Relaxed crystal structures

CaMg3Si4P8 (P-4), relaxed in r2SCAN:
{"group": "P-4", "cell": {"a": 5.95, "c": 9.677}, "sites": [["Ca", "1a", 0, 0, 0], ["Mg", "1d", 0.5, 0.5, 0.5], ["Mg", "2g", 0, 0.5, 0.2562], ["Si", "1b", 0, 0, 0.5], ["Si", "1c", 0.5, 0.5, 0], ["Si", "2g", 0, 0.5, 0.7477], ["P", "4h", 0.3074, 0.2625, 0.134], ["P", "4h", 0.7989, 0.7511, 0.6239]]}

CaSiP2 (P212121), relaxed in r2SCAN:
{"group": "P2_12_12_1", "cell": {"a": 6.462, "b": 6.585, "c": 8.072}, "sites": [["Ca", "4a", 0.06, 0.2634, 0.1375], ["Si", "4a", 1.005, 0.2271, 0.627], ["P", "4a", 0.1692, 0.4428, 0.7995], ["P", "4a", 0.2412, 0.0803, 0.4638]]}

CaGeN2 (Pna21), relaxed in r2SCAN:
{"group": "Pna2_1", "cell": {"a": 5.363, "b": 7.706, "c": 5.248}, "sites": [["Ge", "4a", 0.058, 0.1257, 0], ["Ca", "4a", 0.0536, 0.6231, 0.9692], ["N", "4a", 0.0179, 0.0862, 0.3502], ["N", "4a", 0.1036, 0.6653, 0.4287]]}

CaCd3Ge4P8 (P-4), relaxed in r2SCAN:
{"group": "P-4", "cell": {"a": 5.912, "c": 10.622}, "sites": [["Ca", "1a", 0, 0, 0], ["Cd", "1d", 0.5, 0.5, 0.5], ["Cd", "2g", 0, 0.5, 0.2509], ["Ge", "1b", 0, 0, 0.5], ["Ge", "1c", 0.5, 0.5, 0], ["Ge", "2g", 0, 0.5, 0.7461], ["P", "4h", 0.2987, 0.2584, 0.1313], ["P", "4h", 0.7861, 0.7521, 0.6235]]}

CaMg3Ge4P8 (P-4), relaxed in r2SCAN:
{"group": "P-4", "cell": {"a": 5.952, "c": 10.312}, "sites": [["Ca", "1a", 0, 0, 0], ["Mg", "1d", 0.5, 0.5, 0.5], ["Mg", "2g", 0, 0.5, 0.256], ["Ge", "1b", 0, 0, 0.5], ["Ge", "1c", 0.5, 0.5, 0], ["Ge", "2g", 0, 0.5, 0.7466], ["P", "4h", 0.2955, 0.2631, 0.1341], ["P", "4h", 0.7858, 0.7512, 0.6231]]}

Ca2TiGeN4 (I-4), relaxed in r2SCAN:
{"group": "I-4", "cell": {"a": 5.389, "c": 7.639}, "sites": [["Ca", "2a", 0, 0, 0], ["Ca", "2c", 0, 0.5, 0.25], ["Ge", "2b", 0, 0, 0.5], ["Ti", "2d", 0, 0.5, 0.75], ["N", "8g", 0.3271, 0.2551, 0.1236]]}

Ca4TiGe3N8 (P-4), relaxed in r2SCAN:
{"group": "P-4", "cell": {"a": 5.409, "c": 7.378}, "sites": [["Ca", "1a", 0, 0, 0], ["Ca", "1d", 0.5, 0.5, 0.5], ["Ca", "2g", 0, 0.5, 0.2656], ["Ge", "1b", 0, 0, 0.5], ["Ti", "1c", 0.5, 0.5, 0], ["Ge", "2g", 0, 0.5, 0.7436], ["N", "4h", 0.3281, 0.2483, 0.1336], ["N", "4h", 0.8286, 0.7463, 0.6173]]}
